Relaxed structures from a DFT study of these cases:
- a 2-atom Mo cluster on bare Si0.5Ge0.5(100), with buckled dimers (p(2×2))
- a single Mo adatom on bare Si0.5Ge0.5(100), with buckled dimers (p(2×2))
- a 3-atom Mo cluster on bare Si0.5Ge0.5(100), with buckled dimers (p(2×2))
- a 4-atom Mo cluster on bare Si0.5Ge0.5(100), with buckled dimers (p(2×2))
- a 5-atom Mo cluster on bare Si0.5Ge0.5(100), with buckled dimers (p(2×2))
- a 6-atom Mo cluster on bare Si0.5Ge0.5(100), with buckled dimers (p(2×2))

They can include metastable forms and reference structures, such as a clean host or a free molecule. Learned potentials proposed many of the starting structures, and made any amorphous part.

A slab (Ge28H16Mo5Si28), relaxed in PBEsol with the first 32 atoms held:
77
Lattice="11.0667 0 0 0 11.0667 0 0 0 28" pbc="T T F"
H 3.598 0.842 2.015
H 9.121 0.841 2.006
H 4.704 1.916 2.021
H 10.257 1.954 2.036
H 0.807 3.582 2.037
H 6.372 3.599 2.017
H 1.93 4.685 2.029
H 7.483 4.721 2.046
H 9.133 6.326 2.044
H 3.584 6.371 2
H 4.724 7.488 2.036
H 10.237 7.505 2.044
H 0.831 9.102 2.049
H 6.342 9.119 2.042
H 1.928 10.234 2.017
H 7.467 10.225 2.018
Ge 2.767 0 2.959
Ge 8.3 0 2.959
Si 0 2.767 2.959
Ge 5.533 2.767 2.959
Ge 2.767 5.533 2.959
Si 8.3 5.533 2.959
Si 0 8.3 2.959
Si 5.533 8.3 2.959
Si 1.383 1.383 4.343
Ge 6.917 1.383 4.343
Si 4.15 4.15 4.343
Ge 9.683 4.15 4.343
Si 1.383 6.917 4.343
Si 6.917 6.917 4.343
Ge 4.15 9.683 4.343
Ge 9.683 9.683 4.343
Si 5.51 0.056 5.698
Si 2.728 2.804 5.678
Si 0.061 5.51 5.697
Ge 5.58 5.474 5.715
Si 8.3 8.27 5.66
Ge -0.001 0.035 5.775
Ge 8.332 2.726 5.828
Ge 2.726 8.288 5.755
Ge 9.68 6.879 7
Ge 7.049 9.822 6.992
Ge 4.13 1.456 7.07
Si 1.345 4.093 7.123
Si 6.94 4.144 7.14
Ge 4.13 6.82 7.149
Si 1.383 9.704 7.11
Si 9.78 1.418 7.271
Si 5.43 8.58 8.161
Si 2.709 0.062 8.395
Si 8.417 5.432 8.38
Ge 11.047 8.303 8.438
Ge 5.508 2.846 8.552
Ge 8.354 0.036 8.689
Si 0.062 2.766 8.687
Ge 2.657 5.42 8.685
Si 3.911 9.602 9.656
Si 7.174 6.757 9.8
Si 1.528 1.336 9.965
Ge 9.6 4.149 9.987
Ge 1.067 6.776 10.027
Si 9.594 9.459 10.008
Ge 6.829 1.448 10.074
Mo 4.644 7.078 10.053
Ge 4.033 4.022 10.224
Mo 6.57 9.134 10.276
Si 0.644 10.304 10.598
Si 5.003 0.259 11.161
Si 6.195 4.99 11.213
Ge 2.184 8.544 11.358
Ge 7.899 3.184 11.622
Si 10.544 5.79 11.556
Ge 8.878 7.684 11.558
Ge 3.216 2.045 11.672
Mo 4.63 9.012 11.986
Mo 4.284 6.185 12.133
Mo 6.371 7.496 12.236

A slab (Ge28H16Mo5Si28), relaxed in rev-vdW-DF2 with the first 32 atoms held:
77
Lattice="11.0667 0 0 0 11.0667 0 0 0 28" pbc="T T F"
H 3.598 0.842 2.015
H 9.121 0.841 2.006
H 4.704 1.916 2.021
H 10.257 1.954 2.036
H 0.807 3.582 2.037
H 6.372 3.599 2.017
H 1.93 4.685 2.029
H 7.483 4.721 2.046
H 9.133 6.326 2.044
H 3.584 6.371 2
H 4.724 7.488 2.036
H 10.237 7.505 2.044
H 0.831 9.102 2.049
H 6.342 9.119 2.042
H 1.928 10.234 2.017
H 7.467 10.225 2.018
Ge 2.767 0 2.959
Ge 8.3 0 2.959
Si 0 2.767 2.959
Ge 5.533 2.767 2.959
Ge 2.767 5.533 2.959
Si 8.3 5.533 2.959
Si 0 8.3 2.959
Si 5.533 8.3 2.959
Si 1.383 1.383 4.343
Ge 6.917 1.383 4.343
Si 4.15 4.15 4.343
Ge 9.683 4.15 4.343
Si 1.383 6.917 4.343
Si 6.917 6.917 4.343
Ge 4.15 9.683 4.343
Ge 9.683 9.683 4.343
Si 5.516 0.029 5.724
Si 2.728 2.802 5.697
Si 0.057 5.513 5.729
Ge 5.573 5.479 5.734
Si 8.321 8.258 5.683
Ge 11.033 0.068 5.803
Ge 2.679 8.345 5.754
Ge 8.327 2.734 5.852
Ge 4.114 1.414 7.088
Ge 4.081 6.877 7.123
Ge 9.701 6.885 7.082
Si 1.336 9.734 7.147
Ge 7.049 9.796 7.053
Si 1.316 4.065 7.166
Si 6.945 4.155 7.181
Si 9.732 1.429 7.352
Si 5.825 8.123 8.201
Si 2.648 0.092 8.438
Ge 5.523 2.796 8.547
Si 8.406 5.436 8.476
Ge 0 8.321 8.524
Ge 2.683 5.454 8.656
Si 0.054 2.756 8.776
Ge 8.377 11.023 8.813
Si 7.01 6.801 9.73
Si 3.817 9.662 9.767
Si 1.455 1.265 10.062
Ge 9.647 4.205 10.129
Ge 1.287 6.932 10.136
Mo 4.358 7.219 10.129
Ge 6.81 1.446 10.176
Ge 4.086 4.029 10.2
Si 9.809 9.549 10.161
Mo 6.259 9.412 10.358
Si 6.085 5.002 11.325
Si 4.89 0.458 11.404
Ge 8.928 7.644 11.498
Si 0.356 10.717 11.518
Si 10.717 5.864 11.646
Ge 2.078 8.879 11.609
Ge 3.055 2.256 11.776
Ge 7.899 3.216 11.791
Mo 6.366 7.477 12.094
Mo 4.596 9.159 12.147
Mo 4.206 6.41 12.329

A slab (Ge28H16Mo6Si28), relaxed in r2SCAN+rVV10 with the first 32 atoms held:
78
Lattice="11.0667 0 0 0 11.0667 0 0 0 28" pbc="T T F"
H 3.598 0.842 2.015
H 9.121 0.841 2.006
H 4.704 1.916 2.021
H 10.257 1.954 2.036
H 0.807 3.582 2.037
H 6.372 3.599 2.017
H 1.93 4.685 2.029
H 7.483 4.721 2.046
H 9.133 6.326 2.044
H 3.584 6.371 2
H 4.724 7.488 2.036
H 10.237 7.505 2.044
H 0.831 9.102 2.049
H 6.342 9.119 2.042
H 1.928 10.234 2.017
H 7.467 10.225 2.018
Ge 2.767 0 2.959
Ge 8.3 0 2.959
Si 0 2.767 2.959
Ge 5.533 2.767 2.959
Ge 2.767 5.533 2.959
Si 8.3 5.533 2.959
Si 0 8.3 2.959
Si 5.533 8.3 2.959
Si 1.383 1.383 4.343
Ge 6.917 1.383 4.343
Si 4.15 4.15 4.343
Ge 9.683 4.15 4.343
Si 1.383 6.917 4.343
Si 6.917 6.917 4.343
Ge 4.15 9.683 4.343
Ge 9.683 9.683 4.343
Si 5.508 0.044 5.696
Si 2.727 2.814 5.702
Si 0.062 5.511 5.72
Ge 5.583 5.46 5.701
Ge 2.677 8.329 5.726
Si 8.333 8.253 5.678
Ge 11.047 0.054 5.774
Ge 8.331 2.733 5.813
Ge 4.036 6.788 7.038
Ge 7.032 9.791 6.993
Ge 4.1 1.406 7.053
Si 6.96 4.143 7.133
Ge 9.729 6.891 7.053
Si 1.339 9.723 7.109
Si 1.326 4.094 7.181
Si 9.758 1.445 7.281
Si 5.529 8.302 8.06
Si 2.653 0.07 8.394
Si 8.397 5.465 8.404
Ge 5.538 2.774 8.461
Ge 11.064 8.335 8.495
Ge 8.395 0.007 8.7
Si 0.04 2.77 8.745
Ge 2.672 5.484 8.691
Si 7.045 6.893 9.596
Si 4.018 9.706 9.576
Si 1.446 1.271 10.008
Mo 4.486 7.158 9.984
Mo 6.573 9.445 9.976
Ge 6.829 1.46 10.113
Ge 4.204 4.038 10.114
Ge 9.643 4.261 10.067
Si 9.746 9.54 10.108
Ge 1.354 7.1 10.172
Si 4.89 0.481 11.278
Si 6.12 5.049 11.291
Ge 9.011 7.583 11.483
Ge 2.018 9.222 11.528
Si 0.196 10.834 11.451
Ge 3.103 2.243 11.631
Si 10.793 5.881 11.568
Ge 7.891 3.259 11.664
Mo 6.489 7.5 11.944
Mo 4.534 9.11 11.926
Mo 4.211 6.627 12.314
Mo 6.828 9.961 12.304

A slab (Ge28H16Mo6Si28, net moment 2 μB), relaxed in r2SCAN+rVV10 with the first 32 atoms held:
78
Lattice="11.0667 0 0 0 11.0667 0 0 0 28" pbc="T T F"
H 3.598 0.842 2.015
H 9.121 0.841 2.006
H 4.704 1.916 2.021
H 10.257 1.954 2.036
H 0.807 3.582 2.037
H 6.372 3.599 2.017
H 1.93 4.685 2.029
H 7.483 4.721 2.046
H 9.133 6.326 2.044
H 3.584 6.371 2
H 4.724 7.488 2.036
H 10.237 7.505 2.044
H 0.831 9.102 2.049
H 6.342 9.119 2.042
H 1.928 10.234 2.017
H 7.467 10.225 2.018
Ge 2.767 0 2.959
Ge 8.3 0 2.959
Si 0 2.767 2.959
Ge 5.533 2.767 2.959
Ge 2.767 5.533 2.959
Si 8.3 5.533 2.959
Si 0 8.3 2.959
Si 5.533 8.3 2.959
Si 1.383 1.383 4.343
Ge 6.917 1.383 4.343
Si 4.15 4.15 4.343
Ge 9.683 4.15 4.343
Si 1.383 6.917 4.343
Si 6.917 6.917 4.343
Ge 4.15 9.683 4.343
Ge 9.683 9.683 4.343
Si 2.741 2.796 5.671
Si 0.03 5.547 5.693
Ge 5.501 5.566 5.737
Si 8.268 8.282 5.683
Si 5.515 11.065 5.707
Ge 8.293 2.787 5.793
Ge 2.783 8.248 5.764
Ge 0.063 11.052 5.769
Ge 4.087 1.362 7.031
Ge 9.658 6.902 7.032
Si 9.747 1.407 7.108
Si 1.436 4.221 7.062
Si 6.891 4.213 7.087
Si 1.454 9.65 7.121
Ge 6.787 9.568 7.098
Ge 4.162 6.918 7.325
Ge 8.321 11.002 8.344
Si 0.134 2.784 8.353
Ge 5.435 2.864 8.381
Si 8.194 5.614 8.409
Ge 0.069 8.231 8.44
Si 2.844 10.967 8.463
Ge 2.7 5.473 8.735
Si 5.55 8.313 8.784
Si 1.439 1.305 9.697
Ge 6.84 1.422 9.719
Ge 9.664 4.243 9.672
Si 9.746 9.658 9.754
Si 7.024 6.885 10.026
Si 4.17 9.803 10.044
Mo 9.839 1.458 10.137
Ge 4.164 4.037 10.131
Ge 1.25 6.901 10.151
Si 0.686 10.346 11.019
Ge 7.503 3.557 11.227
Si 5.228 0.479 11.361
Ge 3.118 2.113 11.442
Si 5.855 5.289 11.432
Si 10.481 5.814 11.405
Ge 8.845 7.902 11.407
Ge 2.441 8.716 11.472
Mo 7.842 1.161 12.107
Mo 0.507 1.489 12.1
Mo 9.866 3.226 12.113
Mo 9.524 10.493 12.121
Mo 9.613 1.414 13.8

A slab (Ge28H16Mo6Si28), relaxed in r2SCAN+rVV10 with the first 32 atoms held:
78
Lattice="11.0667 0 0 0 11.0667 0 0 0 28" pbc="T T F"
H 3.598 0.842 2.015
H 9.121 0.841 2.006
H 4.704 1.916 2.021
H 10.257 1.954 2.036
H 0.807 3.582 2.037
H 6.372 3.599 2.017
H 1.93 4.685 2.029
H 7.483 4.721 2.046
H 9.133 6.326 2.044
H 3.584 6.371 2
H 4.724 7.488 2.036
H 10.237 7.505 2.044
H 0.831 9.102 2.049
H 6.342 9.119 2.042
H 1.928 10.234 2.017
H 7.467 10.225 2.018
Ge 2.767 0 2.959
Ge 8.3 0 2.959
Si 0 2.767 2.959
Ge 5.533 2.767 2.959
Ge 2.767 5.533 2.959
Si 8.3 5.533 2.959
Si 0 8.3 2.959
Si 5.533 8.3 2.959
Si 1.383 1.383 4.343
Ge 6.917 1.383 4.343
Si 4.15 4.15 4.343
Ge 9.683 4.15 4.343
Si 1.383 6.917 4.343
Si 6.917 6.917 4.343
Ge 4.15 9.683 4.343
Ge 9.683 9.683 4.343
Si 5.504 0.008 5.717
Ge 8.325 2.746 5.749
Si 2.705 2.821 5.713
Si 0.084 5.497 5.713
Ge 5.517 5.549 5.709
Si 8.3 8.256 5.7
Ge 0.032 0.037 5.755
Ge 2.731 8.283 5.75
Ge 4.052 1.359 7.041
Si 6.918 4.153 7.008
Ge 9.733 6.876 7.025
Si 9.844 1.537 7.145
Si 1.374 9.679 7.105
Ge 6.885 9.652 7.082
Si 1.367 4.157 7.222
Ge 4.103 6.889 7.227
Ge 8.407 0.078 8.299
Ge 5.385 2.927 8.342
Si 8.443 5.339 8.28
Si 2.707 11.021 8.449
Ge -0.001 8.305 8.488
Si 5.573 8.238 8.569
Si 0.053 2.788 8.718
Ge 2.661 5.575 8.778
Si 7.039 6.585 9.549
Ge 7.054 1.717 9.663
Si 9.649 9.696 9.819
Si 1.412 1.237 9.947
Si 4.117 9.718 9.861
Ge 4.15 4.108 10.1
Ge 9.649 4.266 10.065
Ge 1.282 7.132 10.227
Mo 7.047 10.105 10.296
Si 4.942 0.81 10.6
Mo 5.771 7.996 11.145
Si 5.969 5.285 11.209
Ge 8.506 7.791 11.247
Si 0.275 10.71 11.33
Ge 3.139 2.209 11.458
Ge 7.711 3.379 11.503
Si 10.441 6.133 11.523
Ge 2.388 9.039 11.594
Mo 8.844 10.492 12.113
Mo 6.985 0.865 12.163
Mo 4.918 10.122 12.349
Mo 6.949 9.158 13.029

A slab (Ge28H16Mo6Si28, net moment 2 μB), relaxed in r2SCAN+rVV10 with the first 32 atoms held:
78
Lattice="11.0667 0 0 0 11.0667 0 0 0 28" pbc="T T F"
H 3.598 0.842 2.015
H 9.121 0.841 2.006
H 4.704 1.916 2.021
H 10.257 1.954 2.036
H 0.807 3.582 2.037
H 6.372 3.599 2.017
H 1.93 4.685 2.029
H 7.483 4.721 2.046
H 9.133 6.326 2.044
H 3.584 6.371 2
H 4.724 7.488 2.036
H 10.237 7.505 2.044
H 0.831 9.102 2.049
H 6.342 9.119 2.042
H 1.928 10.234 2.017
H 7.467 10.225 2.018
Ge 2.767 0 2.959
Ge 8.3 0 2.959
Si 0 2.767 2.959
Ge 5.533 2.767 2.959
Ge 2.767 5.533 2.959
Si 8.3 5.533 2.959
Si 0 8.3 2.959
Si 5.533 8.3 2.959
Si 1.383 1.383 4.343
Ge 6.917 1.383 4.343
Si 4.15 4.15 4.343
Ge 9.683 4.15 4.343
Si 1.383 6.917 4.343
Si 6.917 6.917 4.343
Ge 4.15 9.683 4.343
Ge 9.683 9.683 4.343
Si 5.513 0.041 5.703
Si 2.741 2.764 5.668
Si 0.041 5.519 5.703
Ge 5.6 5.474 5.732
Ge 2.708 8.315 5.738
Si 8.31 8.266 5.667
Ge 11.026 0.085 5.774
Ge 8.328 2.733 5.829
Si 1.284 4.006 7.049
Ge 9.694 6.899 7.049
Ge 7.029 9.788 6.997
Ge 4.113 1.408 7.09
Ge 4.146 6.874 7.096
Si 1.362 9.759 7.063
Si 6.958 4.127 7.183
Si 9.723 1.438 7.316
Si 5.568 8.456 8.273
Si 2.642 0.07 8.422
Ge 2.729 5.332 8.387
Ge 11.021 8.431 8.418
Si 8.393 5.486 8.455
Ge 5.536 2.756 8.57
Si 0.049 2.789 8.71
Ge 8.313 11.064 8.714
Ge 1.405 6.919 9.628
Si 3.945 9.631 9.607
Si 6.89 6.763 9.686
Si 1.428 1.315 10.006
Ge 4.058 4.078 10.121
Ge 9.666 4.249 10.092
Mo 4.341 7.148 10.066
Si 9.76 9.629 10.078
Ge 6.783 1.348 10.189
Mo 6.453 9.205 10.421
Si 4.774 0.217 11.251
Si 6.168 5.018 11.251
Si 0.028 0.011 11.445
Si 10.765 6.105 11.357
Ge 8.78 7.77 11.366
Ge 3.137 2.205 11.621
Ge 7.88 3.189 11.655
Mo 2.057 7.119 12.014
Mo 4.19 8.889 11.968
Mo 6.262 7.398 12.083
Ge 1.825 9.689 12.1
Mo 3.854 5.896 12.238

A slab (Ge28H16Mo6Si28, net moment 2 μB), relaxed in r2SCAN+rVV10 with the first 32 atoms held:
78
Lattice="11.0667 0 0 0 11.0667 0 0 0 28" pbc="T T F"
H 3.598 0.842 2.015
H 9.121 0.841 2.006
H 4.704 1.916 2.021
H 10.257 1.954 2.036
H 0.807 3.582 2.037
H 6.372 3.599 2.017
H 1.93 4.685 2.029
H 7.483 4.721 2.046
H 9.133 6.326 2.044
H 3.584 6.371 2
H 4.724 7.488 2.036
H 10.237 7.505 2.044
H 0.831 9.102 2.049
H 6.342 9.119 2.042
H 1.928 10.234 2.017
H 7.467 10.225 2.018
Ge 2.767 0 2.959
Ge 8.3 0 2.959
Si 0 2.767 2.959
Ge 5.533 2.767 2.959
Ge 2.767 5.533 2.959
Si 8.3 5.533 2.959
Si 0 8.3 2.959
Si 5.533 8.3 2.959
Si 1.383 1.383 4.343
Ge 6.917 1.383 4.343
Si 4.15 4.15 4.343
Ge 9.683 4.15 4.343
Si 1.383 6.917 4.343
Si 6.917 6.917 4.343
Ge 4.15 9.683 4.343
Ge 9.683 9.683 4.343
Si 5.549 -0.001 5.718
Si 2.724 2.785 5.671
Si 0.021 5.514 5.705
Ge 5.572 5.5 5.701
Ge 2.728 8.308 5.713
Si 8.271 8.304 5.688
Ge 11.049 0.064 5.788
Ge 8.348 2.729 5.816
Ge 4.132 1.401 7.027
Ge 9.627 6.879 7.032
Si 1.29 4.051 7.084
Si 6.962 4.163 7.103
Ge 4.179 6.937 7.085
Si 1.401 9.722 7.076
Ge 6.973 9.733 7.141
Si 9.712 1.398 7.317
Si 2.746 0.032 8.408
Ge 5.605 2.748 8.435
Ge 2.737 5.444 8.355
Ge 10.997 8.378 8.368
Si 8.28 5.518 8.48
Si 5.582 8.31 8.463
Si 0.018 2.763 8.707
Ge 8.34 0.008 8.78
Ge 1.26 6.823 9.685
Si 4.223 9.787 9.692
Ge 4.162 4.129 9.798
Si 6.908 6.901 9.804
Si 1.456 1.24 9.959
Ge 6.859 1.534 10.148
Ge 9.549 4.212 10.06
Si 9.853 9.612 10.051
Ge 2.237 8.855 10.93
Si 5.039 0.432 11.322
Si 10.614 5.985 11.35
Ge 3.206 2.153 11.402
Ge 8.898 7.815 11.387
Si 0.518 10.599 11.371
Si 5.88 5.215 11.458
Ge 7.732 3.382 11.667
Mo 1.967 6.335 12.118
Mo 6.439 7.575 12.137
Mo 4.729 9.104 12.102
Mo 3.498 4.639 12.16
Mo 2.791 8.288 13.326
Mo 4.518 6.554 13.382

A slab (Ge28H16Mo6Si28), relaxed in r2SCAN+rVV10 with the first 32 atoms held:
78
Lattice="11.0667 0 0 0 11.0667 0 0 0 28" pbc="T T F"
H 3.598 0.842 2.015
H 9.121 0.841 2.006
H 4.704 1.916 2.021
H 10.257 1.954 2.036
H 0.807 3.582 2.037
H 6.372 3.599 2.017
H 1.93 4.685 2.029
H 7.483 4.721 2.046
H 9.133 6.326 2.044
H 3.584 6.371 2
H 4.724 7.488 2.036
H 10.237 7.505 2.044
H 0.831 9.102 2.049
H 6.342 9.119 2.042
H 1.928 10.234 2.017
H 7.467 10.225 2.018
Ge 2.767 0 2.959
Ge 8.3 0 2.959
Si 0 2.767 2.959
Ge 5.533 2.767 2.959
Ge 2.767 5.533 2.959
Si 8.3 5.533 2.959
Si 0 8.3 2.959
Si 5.533 8.3 2.959
Si 1.383 1.383 4.343
Ge 6.917 1.383 4.343
Si 4.15 4.15 4.343
Ge 9.683 4.15 4.343
Si 1.383 6.917 4.343
Si 6.917 6.917 4.343
Ge 4.15 9.683 4.343
Ge 9.683 9.683 4.343
Si 5.507 0.043 5.695
Si 2.725 2.815 5.698
Si 0.062 5.511 5.719
Ge 5.586 5.461 5.699
Ge 2.673 8.335 5.728
Si 8.335 8.252 5.678
Ge 11.048 0.051 5.775
Ge 8.331 2.732 5.811
Ge 4.099 1.407 7.047
Ge 4.033 6.788 7.032
Ge 7.036 9.792 6.99
Si 6.96 4.142 7.13
Ge 9.73 6.89 7.057
Si 1.339 9.726 7.12
Si 1.324 4.091 7.181
Si 9.758 1.444 7.28
Si 5.53 8.301 8.053
Si 2.657 0.078 8.402
Si 8.392 5.466 8.405
Ge 5.539 2.771 8.451
Ge -0.001 8.332 8.505
Ge 8.398 0.011 8.713
Si 0.037 2.772 8.75
Ge 2.677 5.474 8.696
Si 7.029 6.889 9.595
Si 4.031 9.715 9.577
Si 1.452 1.274 10.021
Mo 4.469 7.175 9.976
Mo 6.583 9.434 9.967
Ge 6.834 1.469 10.097
Ge 4.198 4.021 10.095
Ge 9.634 4.269 10.071
Si 9.744 9.543 10.11
Ge 1.367 7.085 10.164
Si 4.918 0.499 11.31
Si 6.077 5.049 11.304
Ge 8.987 7.607 11.496
Ge 2.044 9.196 11.547
Si 0.216 10.818 11.463
Ge 3.113 2.251 11.646
Si 10.776 5.894 11.581
Ge 7.874 3.268 11.676
Mo 6.465 7.488 11.941
Mo 4.564 9.139 11.929
Mo 4.149 6.664 12.285
Mo 6.891 9.934 12.285

A slab (Ge28H16Mo6Si28, net moment 2 μB), relaxed in r2SCAN+rVV10 with the first 32 atoms held:
78
Lattice="11.0667 0 0 0 11.0667 0 0 0 28" pbc="T T F"
H 3.598 0.842 2.015
H 9.121 0.841 2.006
H 4.704 1.916 2.021
H 10.257 1.954 2.036
H 0.807 3.582 2.037
H 6.372 3.599 2.017
H 1.93 4.685 2.029
H 7.483 4.721 2.046
H 9.133 6.326 2.044
H 3.584 6.371 2
H 4.724 7.488 2.036
H 10.237 7.505 2.044
H 0.831 9.102 2.049
H 6.342 9.119 2.042
H 1.928 10.234 2.017
H 7.467 10.225 2.018
Ge 2.767 0 2.959
Ge 8.3 0 2.959
Si 0 2.767 2.959
Ge 5.533 2.767 2.959
Ge 2.767 5.533 2.959
Si 8.3 5.533 2.959
Si 0 8.3 2.959
Si 5.533 8.3 2.959
Si 1.383 1.383 4.343
Ge 6.917 1.383 4.343
Si 4.15 4.15 4.343
Ge 9.683 4.15 4.343
Si 1.383 6.917 4.343
Si 6.917 6.917 4.343
Ge 4.15 9.683 4.343
Ge 9.683 9.683 4.343
Si 5.511 0.004 5.709
Si 2.744 2.793 5.667
Si 0.031 5.541 5.697
Ge 5.502 5.568 5.734
Si 8.277 8.273 5.68
Ge 8.287 2.791 5.79
Ge 2.782 8.253 5.762
Ge 0.063 11.051 5.768
Ge 4.092 1.375 7.043
Ge 9.664 6.901 7.044
Si 9.732 1.402 7.097
Si 1.441 4.209 7.061
Si 6.889 4.221 7.088
Ge 6.778 9.548 7.076
Si 1.458 9.652 7.122
Ge 4.158 6.918 7.324
Si 0.113 2.779 8.349
Ge 8.315 10.969 8.319
Ge 5.456 2.866 8.397
Si 8.201 5.605 8.423
Ge 0.073 8.242 8.447
Si 2.827 10.988 8.473
Ge 2.702 5.47 8.734
Si 5.545 8.316 8.783
Si 1.391 1.297 9.716
Ge 6.874 1.408 9.69
Ge 9.666 4.208 9.668
Si 9.784 9.689 9.749
Si 7.035 6.894 10.031
Mo 9.731 1.414 10.066
Ge 4.167 4.031 10.129
Ge 1.251 6.905 10.148
Si 4.162 9.82 10.051
Si 0.746 10.325 11.183
Si 5.239 0.498 11.376
Ge 7.449 3.624 11.416
Si 5.805 5.346 11.442
Si 10.478 5.815 11.416
Ge 8.856 7.936 11.421
Ge 3.124 2.114 11.461
Ge 2.494 8.662 11.523
Mo 7.801 1.202 12.084
Mo 0.513 1.532 12.085
Mo 9.859 3.25 12.087
Mo 9.525 10.546 12.089
Mo 9.651 1.384 13.77

A slab (Ge28H16Mo6Si28, net moment 2 μB), relaxed in r2SCAN+rVV10 with the first 32 atoms held:
78
Lattice="11.0667 0 0 0 11.0667 0 0 0 28" pbc="T T F"
H 3.598 0.842 2.015
H 9.121 0.841 2.006
H 4.704 1.916 2.021
H 10.257 1.954 2.036
H 0.807 3.582 2.037
H 6.372 3.599 2.017
H 1.93 4.685 2.029
H 7.483 4.721 2.046
H 9.133 6.326 2.044
H 3.584 6.371 2
H 4.724 7.488 2.036
H 10.237 7.505 2.044
H 0.831 9.102 2.049
H 6.342 9.119 2.042
H 1.928 10.234 2.017
H 7.467 10.225 2.018
Ge 2.767 0 2.959
Ge 8.3 0 2.959
Si 0 2.767 2.959
Ge 5.533 2.767 2.959
Ge 2.767 5.533 2.959
Si 8.3 5.533 2.959
Si 0 8.3 2.959
Si 5.533 8.3 2.959
Si 1.383 1.383 4.343
Ge 6.917 1.383 4.343
Si 4.15 4.15 4.343
Ge 9.683 4.15 4.343
Si 1.383 6.917 4.343
Si 6.917 6.917 4.343
Ge 4.15 9.683 4.343
Ge 9.683 9.683 4.343
Si 5.509 0.043 5.701
Si 2.741 2.765 5.665
Si 0.046 5.517 5.701
Ge 5.599 5.475 5.733
Ge 2.704 8.318 5.74
Si 8.314 8.264 5.657
Ge 11.024 0.083 5.772
Ge 8.325 2.733 5.83
Ge 9.698 6.903 7.04
Ge 7.024 9.776 6.983
Ge 4.109 1.41 7.092
Si 1.292 4.009 7.054
Ge 4.143 6.876 7.098
Si 1.353 9.756 7.066
Si 6.953 4.128 7.187
Si 9.717 1.431 7.322
Si 5.583 8.454 8.282
Si 2.641 0.065 8.421
Ge 2.744 5.326 8.403
Si 8.393 5.493 8.442
Ge 11.017 8.422 8.423
Ge 5.528 2.76 8.577
Si 0.05 2.787 8.71
Ge 8.308 11.047 8.706
Ge 1.396 6.908 9.637
Si 3.949 9.63 9.615
Si 6.898 6.766 9.684
Si 1.427 1.299 10.012
Ge 4.042 4.057 10.135
Ge 9.658 4.253 10.078
Mo 4.344 7.145 10.062
Si 9.755 9.622 10.075
Ge 6.794 1.353 10.179
Mo 6.453 9.202 10.459
Si 6.143 5.02 11.222
Si 4.803 0.19 11.258
Si 0.011 0.005 11.447
Si 10.756 6.098 11.374
Ge 8.777 7.774 11.382
Ge 3.139 2.152 11.636
Ge 7.872 3.208 11.638
Mo 2.036 7.107 12.025
Mo 4.165 8.866 11.975
Mo 6.271 7.391 12.082
Ge 1.803 9.666 12.084
Mo 3.864 5.916 12.252

A slab (Ge28H16Mo6Si28), relaxed in PBEsol with the first 32 atoms held:
78
Lattice="11.0667 0 0 0 11.0667 0 0 0 28" pbc="T T F"
H 3.598 0.842 2.015
H 9.121 0.841 2.006
H 4.704 1.916 2.021
H 10.257 1.954 2.036
H 0.807 3.582 2.037
H 6.372 3.599 2.017
H 1.93 4.685 2.029
H 7.483 4.721 2.046
H 9.133 6.326 2.044
H 3.584 6.371 2
H 4.724 7.488 2.036
H 10.237 7.505 2.044
H 0.831 9.102 2.049
H 6.342 9.119 2.042
H 1.928 10.234 2.017
H 7.467 10.225 2.018
Ge 2.767 0 2.959
Ge 8.3 0 2.959
Si 0 2.767 2.959
Ge 5.533 2.767 2.959
Ge 2.767 5.533 2.959
Si 8.3 5.533 2.959
Si 0 8.3 2.959
Si 5.533 8.3 2.959
Si 1.383 1.383 4.343
Ge 6.917 1.383 4.343
Si 4.15 4.15 4.343
Ge 9.683 4.15 4.343
Si 1.383 6.917 4.343
Si 6.917 6.917 4.343
Ge 4.15 9.683 4.343
Ge 9.683 9.683 4.343
Si 2.725 2.783 5.666
Si 0.027 5.512 5.708
Ge 5.576 5.496 5.702
Ge 2.708 8.326 5.704
Si 8.273 8.3 5.688
Si 5.554 11.058 5.725
Ge 11.042 0.074 5.794
Ge 8.344 2.733 5.822
Ge 4.132 1.399 7.028
Ge 9.627 6.875 7.036
Ge 4.168 6.954 7.049
Si 1.288 4.034 7.08
Si 6.962 4.169 7.12
Si 1.394 9.735 7.085
Ge 6.988 9.727 7.152
Si 9.707 1.405 7.33
Ge 2.75 5.446 8.321
Si 2.744 0.039 8.416
Si 5.573 8.292 8.446
Ge 10.987 8.387 8.377
Ge 5.604 2.735 8.453
Si 8.287 5.524 8.501
Si 0.017 2.772 8.716
Ge 8.338 0.012 8.802
Ge 1.264 6.811 9.665
Si 4.232 9.783 9.674
Ge 4.238 4.237 9.787
Si 6.8 6.818 9.798
Si 1.451 1.247 9.96
Ge 9.539 4.202 10.082
Si 9.86 9.622 10.071
Ge 6.872 1.551 10.181
Ge 2.232 8.861 10.875
Si 5.028 0.436 11.327
Ge 3.197 2.157 11.432
Si 10.618 5.991 11.36
Ge 8.905 7.824 11.435
Si 0.543 10.596 11.397
Si 5.924 5.175 11.469
Ge 7.784 3.346 11.77
Mo 4.754 9.096 12.047
Mo 3.513 4.628 12.148
Mo 1.981 6.311 12.068
Mo 6.451 7.571 12.123
Mo 2.813 8.268 13.249
Mo 4.532 6.548 13.262
